Relaxed surfaces of Ca2Ag2Hg (C2/m)

Miller indices refer to the conventional cell with roughly a = 9.1 Å, b = 7.4 Å, c = 7.8 Å, beta = 106.9°. A slab's termination, or an adsorbate's site, needn't be the most stable one. Unless it was free, the lattice is the bulk crystal's, which may come from another functional.

A (001) slab with Ag4Ca4 beyond the crystal's formula (8 Ag, 8 Ca and 2 Hg atoms), relaxed in r2SCAN+rVV10:
18
Lattice="5.7615 0 0 -1.1513 5.6453 0 0 0 26.4049" pbc="T T F"
Ca 0.376 4.398 7.56
Ca 4.259 1.227 7.887
Ag 1.401 1.676 8.681
Ag 3.248 3.937 8.681
Ag -0.358 3.114 10.299
Ag 1.487 5.373 10.299
Ca 5.535 0.185 11.309
Ca 2.526 2.642 11.523
Hg -0.428 3.008 13.202
Hg 1.577 5.463 13.202
Ca 5.536 0.184 14.882
Ca 2.527 2.642 15.096
Ag -0.338 3.098 16.106
Ag 1.507 5.357 16.106
Ag 0.899 1.151 17.724
Ag 3.663 4.534 17.724
Ca 3.803 1.6 18.518
Ca 0.773 4.074 18.845

A (001) slab with Ag10Ca8 beyond the crystal's formula (18 Ag, 16 Ca and 4 Hg atoms), relaxed in r2SCAN+rVV10:
38
Lattice="5.7615 0 0 -2.3026 11.2907 0 0 0 29.7152" pbc="T T F"
Ag 3.317 4.001 7.859
Ca 0.394 4.418 9.171
Ca -0.766 10.065 9.193
Ca 4.257 1.279 9.504
Ca 3.133 6.845 9.458
Ag 0.27 7.353 10.325
Ag 2.109 9.591 10.296
Ag 1.395 1.67 10.361
Ag 3.254 3.952 10.546
Ag -1.519 8.765 11.929
Ag 0.364 11.022 11.94
Ag -0.302 3.129 11.987
Ag 1.448 5.428 11.968
Ca 5.565 0.182 12.954
Ca 4.35 5.861 12.967
Ca 2.563 2.635 13.215
Ca 1.357 8.32 13.179
Hg 1.526 5.496 14.848
Hg -0.376 2.976 14.867
Hg -1.584 8.655 14.85
Hg 0.43 11.108 14.865
Ca 5.554 0.152 16.537
Ca 4.347 5.837 16.501
Ca 2.561 2.61 16.748
Ca 1.345 8.289 16.761
Ag -0.299 3.044 17.747
Ag 1.451 5.343 17.729
Ag -1.517 8.741 17.775
Ag 0.365 10.997 17.786
Ag 3.657 4.52 19.169
Ag 0.879 1.119 19.39
Ag -0.246 6.802 19.354
Ag 2.499 10.171 19.42
Ca 2.653 7.192 20.212
Ca 3.778 1.626 20.258
Ca 0.755 4.054 20.545
Ca -0.388 9.698 20.522
Ag 3.594 4.471 21.856

A (001) slab with Ag6Ca8 beyond the crystal's formula (14 Ag, 16 Ca and 4 Hg atoms), relaxed in r2SCAN+rVV10:
34
Lattice="5.7615 0 0 2.3026 11.2907 0 0 0 26.4049" pbc="T T F"
Ca 5.447 4.399 7.62
Ca 2.748 6.867 7.746
Ca 1.471 1.237 7.909
Ca 6.538 10.023 7.872
Ag 2.547 3.967 8.725
Ag 5.598 7.316 8.715
Ag 4.342 1.723 8.766
Ag 3.65 9.524 8.784
Ag 4.351 5.4 10.318
Ag 5.155 11.25 10.349
Ag 6.163 3.098 10.373
Ca 1.481 5.99 11.162
Ca 8.04 11.289 11.3
Ca 4.582 8.389 11.524
Ca 3.233 2.749 11.634
Hg 6.136 2.899 13.232
Hg 4.238 5.573 13.173
Hg 7.474 8.6 13.154
Hg 5.203 11.162 13.251
Ca 1.379 5.723 14.771
Ca 0.03 0.083 14.881
Ca 4.637 8.473 15.105
Ca 3.132 2.482 15.243
Ag 4.211 5.374 16.032
Ag 6.023 3.072 16.086
Ag 1.76 8.513 16.056
Ag 6.032 6.749 17.639
Ag 3.265 10.239 17.621
Ag 4.776 1.156 17.69
Ag 2.065 4.505 17.68
Ca 3.142 7.235 18.496
Ca 6.138 9.739 18.533
Ca 1.865 1.605 18.659
Ca 4.927 4.073 18.785

A (001) slab (16 Ag, 16 Ca and 8 Hg atoms), relaxed in r2SCAN+rVV10:
40
Lattice="7.2886 0 0 0 8.9251 0 0 0 29.7152" pbc="T T F"
Hg 2.175 8.911 7.685
Hg 5.114 8.911 7.685
Ca 0 6.921 9.103
Ca 3.644 2.552 9.178
Ca 0 1.915 9.338
Ca 3.644 6.417 9.504
Ag 1.433 4.43 10.324
Ag 5.855 4.43 10.324
Ag 2.151 8.912 10.511
Ag 5.137 8.912 10.511
Ag 2.17 2.303 11.96
Ag 5.119 2.303 11.96
Ag 1.448 6.674 11.954
Ag 5.841 6.674 11.954
Ca 0 0.293 12.939
Ca 3.644 4.769 12.979
Ca 0 4.193 13.207
Ca 3.644 8.666 13.203
Hg 2.032 2.234 14.858
Hg 5.257 2.234 14.858
Hg 1.591 6.697 14.858
Hg 5.697 6.697 14.858
Ca 0 0.276 16.508
Ca 3.644 4.728 16.513
Ca 3.644 8.624 16.736
Ca 0 4.176 16.776
Ag 2.17 2.165 17.755
Ag 5.119 2.165 17.755
Ag 1.448 6.72 17.761
Ag 5.841 6.72 17.761
Ag 2.151 4.482 19.204
Ag 5.137 4.482 19.204
Ag 1.433 0.039 19.391
Ag 5.855 0.039 19.391
Ca 3.644 6.977 20.211
Ca 0 2.554 20.377
Ca 3.644 1.917 20.537
Ca 0 6.472 20.613
Hg 2.175 4.482 22.03
Hg 5.114 4.482 22.03

A (001) slab with Ag4Ca2 beyond the crystal's formula (16 Ag, 14 Ca and 6 Hg atoms), relaxed in r2SCAN+rVV10:
36
Lattice="5.7615 0 0 2.3026 11.2907 0 0 0 26.4049" pbc="T T F"
Ca 5.534 4.229 7.594
Ca 6.539 10.307 7.614
Ca 2.688 6.871 7.851
Hg 1.389 1.189 8.334
Ag 5.539 7.38 8.588
Ag 2.539 3.857 8.715
Ag 3.699 9.636 8.677
Ag 4.303 1.72 8.855
Ag 4.302 5.386 10.205
Ag 7.283 8.793 10.231
Ag 6.117 3.154 10.425
Ag 5.439 11.01 10.421
Ca 1.395 5.865 11.221
Ca 0.23 0.195 11.346
Ca 4.405 8.278 11.459
Ca 3.235 2.693 11.636
Hg 4.194 5.514 13.12
Hg 7.359 8.641 13.131
Hg 6.18 2.958 13.285
Hg 5.317 11.121 13.274
Ca 1.377 5.779 14.769
Ca 0.207 0.194 14.945
Ca 4.383 8.277 15.059
Ca 3.218 2.607 15.184
Ag 4.257 5.318 15.98
Ag 7.238 8.753 15.984
Ag 6.072 3.086 16.2
Ag 5.394 10.969 16.174
Ag 6.071 6.752 17.55
Ag 2.074 4.615 17.69
Ag 3.216 10.127 17.728
Ag 4.835 1.092 17.817
Hg 3.224 7.283 18.071
Ca 1.924 1.601 18.554
Ca 4.84 4.243 18.811
Ca 6.137 9.455 18.791

A (001) slab with Ca4Hg4 beyond the crystal's formula (12 Ag, 16 Ca and 10 Hg atoms), relaxed in r2SCAN+rVV10:
38
Lattice="5.7615 0 0 2.3026 11.2907 0 0 0 29.7152" pbc="T T F"
Hg 2.522 3.858 7.745
Ca 6.505 10.073 9.138
Ca 5.406 4.356 9.154
Ca 2.724 6.822 9.333
Ca 1.465 1.268 9.509
Hg 5.606 7.268 10.229
Hg 3.623 9.616 10.223
Ag 4.337 1.669 10.36
Ag 2.503 3.954 10.552
Ag 7.26 8.801 11.945
Ag 6.064 3.106 11.986
Ag 4.327 5.405 11.959
Ag 5.408 11.018 11.954
Ca 1.419 5.87 12.929
Ca 0.208 0.196 13.007
Ca 3.216 2.627 13.227
Ca 4.387 8.308 13.152
Hg 4.21 5.484 14.835
Hg 7.347 8.667 14.844
Hg 6.164 2.988 14.88
Hg 5.33 11.095 14.871
Ca 1.397 5.845 16.488
Ca 0.226 0.164 16.563
Ca 4.404 8.276 16.708
Ca 3.193 2.602 16.786
Ag 4.31 5.366 17.729
Ag 6.047 3.066 17.757
Ag 7.268 8.744 17.761
Ag 5.416 10.962 17.771
Ag 2.11 4.518 19.163
Ag 6.037 6.803 19.356
Hg 4.768 1.203 19.487
Hg 3.292 10.147 19.492
Ca 3.148 7.204 20.207
Ca 1.888 1.65 20.383
Ca 4.968 4.116 20.562
Ca 6.172 9.689 20.577
Hg 2.09 4.613 21.971
